Relaxed structures from a DFT study of gaseous SiH3; name: silyl radical

They can include metastable forms and fragments. An ion may have rearranged or come apart. Learned potentials proposed many of the starting structures.

The cation of SiH3 (3 H and 1 Si atoms, charge +1, singlet), relaxed in ωB97X-D3(BJ):
4
pbc="F F F"
Si 0 0 0
H 0.748 -0.841 -0.941
H 0.008 1.459 -0.154
H -0.756 -0.618 1.095

The anion of SiH3 (3 H and 1 Si atoms, charge -1, singlet), relaxed in ωB97X-D3(BJ):
4
pbc="F F F"
Si 0.511 0.064 0.315
H 0.46 -0.778 -0.974
H -0.224 1.279 -0.283
H -0.747 -0.565 0.942
